Relaxed surfaces of Ti2SiN (P63/mmc)

Miller indices refer to the conventional cell with roughly a = 3.0 Å, c = 12.7 Å. A slab's termination, or an adsorbate's site, needn't be the most stable one. Unless it was free, the lattice is the bulk crystal's, which may come from another functional.

A (0001) slab (2 N, 2 Si and 4 Ti atoms), relaxed in RPBE with the first 3 atoms held:
8
Lattice="3.003 0 0 -1.5015 2.6007 0 0 0 25.5843" pbc="T T F"
N 0 0 10.581
Ti 0 1.734 11.773
Si 1.502 0.867 13.811
Si 0 1.734 7.231
Ti 1.502 0.867 9.413
Ti 0 1.734 15.862
N 0 0 17.065
Ti 1.502 0.867 18.184

A (0001) slab with H added as an adsorbate (1 H, 6 N, 6 Si and 12 Ti atoms), relaxed in RPBE with the first 15 atoms held:
25
Lattice="0 5.2014 0 -4.5046 2.6007 0 0 0 25.5843" pbc="T T F"
Si -3.003 1.734 5.981
Si 0 1.734 5.981
Si -1.502 4.335 5.981
Ti -1.502 0.867 8.163
Ti -3.003 3.468 8.163
Ti 0 3.468 8.163
N 0 0 9.331
N -1.502 2.601 9.331
N -3.003 5.201 9.331
Ti -3.003 1.734 10.523
Ti 0 1.734 10.523
Ti -1.502 4.335 10.523
Si -1.502 0.867 12.561
Si -3.003 3.468 12.561
Si 0 3.468 12.561
Ti -2.996 1.73 14.591
Ti -4.498 4.331 14.608
Ti -1.495 4.331 14.608
N -4.487 2.591 15.803
N -1.504 2.591 15.803
N -2.996 5.209 15.803
Ti -1.503 0.868 16.926
Ti -2.996 3.453 16.926
Ti -4.488 6.069 16.926
H -2.996 1.73 17.946

A (0001) slab with H added as an adsorbate (1 H, 6 N, 6 Si and 12 Ti atoms), relaxed in RPBE with the first 15 atoms held:
25
Lattice="0 5.2014 0 -4.5046 2.6007 0 0 0 25.5843" pbc="T T F"
Si -3.003 1.734 5.981
Si 0 1.734 5.981
Si -1.502 4.335 5.981
Ti -1.502 0.867 8.163
Ti -3.003 3.468 8.163
Ti 0 3.468 8.163
N 0 0 9.331
N -1.502 2.601 9.331
N -3.003 5.201 9.331
Ti -3.003 1.734 10.523
Ti 0 1.734 10.523
Ti -1.502 4.335 10.523
Si -1.502 0.867 12.561
Si -3.003 3.468 12.561
Si 0 3.468 12.561
Ti -2.989 1.726 14.603
Ti 0 1.75 14.603
Ti -1.515 4.326 14.603
N 0 0 15.734
N -1.502 2.601 15.837
N -3.003 5.201 15.837
Ti -1.452 0.839 16.947
Ti -3.052 3.439 16.947
Ti 0 3.524 16.947
H 0 0 18.108

A (0001) slab with H added as an adsorbate (1 H, 6 N, 6 Si and 12 Ti atoms), relaxed in RPBE with the first 15 atoms held:
25
Lattice="0 5.2014 0 -4.5046 2.6007 0 0 0 25.5843" pbc="T T F"
Ti -1.502 0.867 6.15
Ti -3.003 3.468 6.15
Ti 0 3.468 6.15
N 0 0 7.269
N -1.502 2.601 7.269
N -3.003 5.201 7.269
Ti -3.003 1.734 8.472
Ti 0 1.734 8.472
Ti -1.502 4.335 8.472
Si -1.502 0.867 10.523
Si -3.003 3.468 10.523
Si 0 3.468 10.523
Ti -3.003 1.734 12.561
Ti 0 1.734 12.561
Ti -1.502 4.335 12.561
N -1.495 2.596 13.762
N -3.003 5.206 13.761
N -0.007 5.197 13.762
Ti -3.003 3.442 14.906
Ti -1.476 0.874 14.958
Ti -0.026 3.474 14.958
Si -4.264 4.385 17.007
Si -1.742 4.385 17.007
Si -3.003 6.6 17.031
H -3.003 1.929 18.427
